Relaxed structures: I4/mmm In(110) on P-62m Pt2Ge(10-11)

4 cells of In(110) on 1 of Pt2Ge(10-11), with [1-1-1] along [1-210]; the film is strained by +2.6% and +0.9% in the plane and −3.0% along its normal. The learned potential PET-MAD placed the film on the substrate, for up to three pairs of terminations. DFT then relaxed up to 6 Å on each side of the interface, with the rest of the substrate held and the rest of the film rigid, and the same atoms of each slab alone.

The interface (12 Ge, 20 In and 24 Pt atoms), relaxed in r2SCAN+rVV10:
56
Lattice="6.7115 0 0 3.3558 6.8097 0 0 0 35.84" pbc="T T F"
Pt 7.597 5.564 6.92
Ge 6.63 3.292 7.27
Pt 2.429 3.245 7.363
Ge 3.248 5.555 7.388
Ge 3.225 0.863 7.574
Pt 0.747 1.008 7.947
Pt 5.387 5.203 8.423
Pt 4.765 2.471 8.744
Pt 8.608 6.545 9.287
Pt 7.691 3.729 9.669
Pt 2.512 1.166 10.161
Ge 6.715 1.336 10.469
Ge 3.304 3.4 10.675
Ge 6.682 5.65 10.786
Pt 4.15 5.716 10.857
Pt 5.613 3.256 11.52
Pt 4.628 0.617 11.962
Pt 8.605 4.622 12.328
Pt 1.272 1.817 12.694
Pt 5.845 6.089 13.304
Ge 3.368 6.331 13.319
Ge 3.413 1.51 13.869
Ge 6.731 3.707 13.859
Pt 4.194 3.872 13.965
Pt 5.738 1.401 14.582
Pt 8.141 5.494 14.998
Pt 1.895 2.632 15.396
Pt 4.444 6.662 15.762
Pt 5.926 4.155 16.324
Ge 3.433 4.33 16.426
Ge 6.655 6.507 16.741
Pt 4.301 1.948 17.033
Ge 6.764 1.724 17.051
Pt 9.013 6.208 17.596
Pt 8.123 3.532 18.054
Pt 2.152 0.804 18.725
In 3.742 2.872 19.514
In 7.209 5.648 19.614
In 3.72 5.922 19.836
In 6.823 2.465 20.145
In 2.296 0.848 21.746
In 5.385 0.672 22.096
In 4.982 4.311 22.121
In 8.342 4.23 22.224
In 3.434 2.517 24.422
In 6.79 2.517 24.422
In 3.434 5.921 24.422
In 6.79 5.921 24.422
In 1.757 0.806 26.689
In 5.113 0.806 26.689
In 5.113 4.211 26.689
In 8.469 4.211 26.689
In 3.435 2.514 28.978
In 6.791 2.514 28.978
In 3.435 5.918 28.978
In 6.791 5.918 28.978

The slab of P-62m Pt2Ge(10-11) alone (12 Ge and 24 Pt atoms), relaxed in r2SCAN+rVV10:
36
Lattice="6.7115 0 0 3.3558 6.8097 0 0 0 24" pbc="T T F"
Pt 7.597 5.564 6.507
Ge 6.63 3.292 6.857
Pt 2.429 3.245 6.95
Ge 3.248 5.555 6.975
Ge 3.225 0.863 7.161
Pt 0.747 1.008 7.534
Pt 5.387 5.203 8.01
Pt 4.765 2.471 8.331
Pt 8.608 6.545 8.874
Pt 7.691 3.729 9.256
Pt 2.512 1.166 9.747
Ge 6.715 1.336 10.056
Ge 3.304 3.4 10.262
Ge 6.682 5.65 10.373
Pt 4.15 5.716 10.444
Pt 5.613 3.256 11.107
Pt 4.628 0.617 11.549
Pt 8.605 4.622 11.915
Pt 1.272 1.817 12.281
Pt 5.739 5.966 12.673
Ge 3.283 6.329 13.001
Ge 6.712 3.673 13.443
Ge 3.418 1.296 13.6
Pt 4.088 3.791 13.578
Pt 5.781 1.411 14.318
Pt 7.608 5.8 14.613
Pt 1.848 2.557 14.912
Pt 4.651 6.583 15.163
Pt 5.827 4.012 15.839
Ge 3.38 4.503 15.931
Pt 9.044 6.666 16.716
Pt 3.948 2.231 16.88
Ge 6.694 6.086 17.009
Pt 8.152 3.86 17.314
Pt 1.724 1.036 17.491
Ge 6.288 2.151 17.456

The strained slab of I4/mmm In(110) alone (20 In atoms), relaxed in r2SCAN+rVV10:
20
Lattice="6.7115 0 0 3.3558 6.8097 0 0 0 22.4" pbc="T T F"
In 3.466 2.557 6.561
In 6.821 2.557 6.561
In 3.466 5.962 6.561
In 6.821 5.962 6.561
In 1.788 0.854 8.858
In 5.143 0.854 8.858
In 5.144 4.258 8.858
In 8.499 4.258 8.858
In 3.466 2.557 11.2
In 6.822 2.557 11.2
In 3.466 5.962 11.2
In 6.822 5.962 11.2
In 1.789 0.847 13.467
In 5.145 0.847 13.467
In 5.145 4.252 13.467
In 8.5 4.252 13.467
In 3.467 2.554 15.755
In 6.823 2.554 15.755
In 3.467 5.959 15.755
In 6.823 5.959 15.755

The interface (12 Ge, 20 In and 24 Pt atoms), relaxed in r2SCAN+rVV10:
56
Lattice="6.7115 0 0 3.3558 6.8097 0 0 0 35.84" pbc="T T F"
Ge 6.239 5.266 6.881
Pt 8.054 3.559 7.08
Pt 8.348 6.446 7.079
Ge 6.707 1.333 7.364
Pt 2.356 0.774 7.63
Pt 3.938 5.261 7.562
Ge 3.297 2.989 8.473
Pt 5.755 3.402 8.518
Pt 4.496 0.957 9.366
Pt 8.532 4.87 9.48
Pt 0.898 1.692 9.734
Pt 5.776 6.017 10.091
Ge 3.41 6.248 10.666
Pt 4.102 3.661 10.85
Ge 6.699 3.756 10.918
Ge 3.317 0.996 11.581
Pt 5.769 1.464 11.764
Pt 7.984 5.578 12.136
Pt 1.894 2.773 12.502
Pt 4.631 6.765 12.861
Pt 5.771 4.112 13.327
Ge 3.357 4.433 13.466
Ge 6.714 1.805 14.116
Pt 4.161 1.857 14.103
Ge 6.748 6.101 14.323
Pt 9.116 6.306 14.77
Pt 8 3.662 15.207
Pt 1.922 0.755 15.532
Pt 4.526 4.813 15.899
Pt 5.819 2.379 16.539
Ge 3.346 2.522 16.521
Ge 6.656 4.662 17.148
Ge 3.397 6.64 17.171
Pt 4.263 0.156 17.327
Pt 2.349 4.405 17.764
Pt 1.355 1.65 18.127
In 5.616 1.636 19.354
In 4.513 4.362 19.43
In 2.819 0.03 19.637
In 8.304 3.428 20.164
In 3.793 1.714 22.024
In 6.723 5.132 22.111
In 7.018 1.517 22.176
In 3.38 5.093 22.188
In 1.871 3.314 24.431
In 5.226 3.314 24.431
In 5.227 6.718 24.431
In 8.582 6.718 24.431
In 3.549 1.603 26.699
In 6.905 1.603 26.699
In 3.549 5.008 26.699
In 6.905 5.008 26.699
In 1.872 3.311 28.987
In 5.227 3.311 28.987
In 5.227 6.715 28.987
In 8.583 6.715 28.987

The slab of P-62m Pt2Ge(10-11) alone (12 Ge and 24 Pt atoms), relaxed in r2SCAN+rVV10:
36
Lattice="6.7115 0 0 3.3558 6.8097 0 0 0 25.6" pbc="T T F"
Ge 6.239 5.266 7.288
Pt 8.054 3.559 7.487
Pt 8.348 6.446 7.485
Ge 6.707 1.333 7.771
Pt 2.356 0.774 8.036
Pt 3.938 5.261 7.968
Ge 3.297 2.989 8.879
Pt 5.755 3.402 8.925
Pt 4.496 0.957 9.772
Pt 8.532 4.87 9.887
Pt 0.898 1.692 10.14
Pt 5.776 6.017 10.498
Ge 3.41 6.248 11.073
Pt 4.102 3.661 11.256
Ge 6.699 3.756 11.324
Ge 3.317 0.996 11.988
Pt 5.769 1.464 12.17
Pt 7.984 5.578 12.542
Pt 1.894 2.773 12.908
Pt 4.667 6.721 13.224
Pt 5.635 4.083 13.648
Pt 4.141 1.624 14.411
Ge 6.721 1.688 14.501
Ge 3.341 3.95 14.532
Ge 6.725 5.961 14.809
Pt 9.235 6.173 15.052
Pt 7.741 3.638 15.568
Pt 1.981 0.827 15.951
Pt 4.771 4.871 16.447
Pt 5.468 2.183 16.785
Pt 7.525 6.384 17.326
Ge 3.272 6.5 17.643
Ge 3.341 1.852 17.868
Pt 2.479 4.138 17.889
Ge 6.685 4.102 17.968
Pt 0.955 1.787 18.295
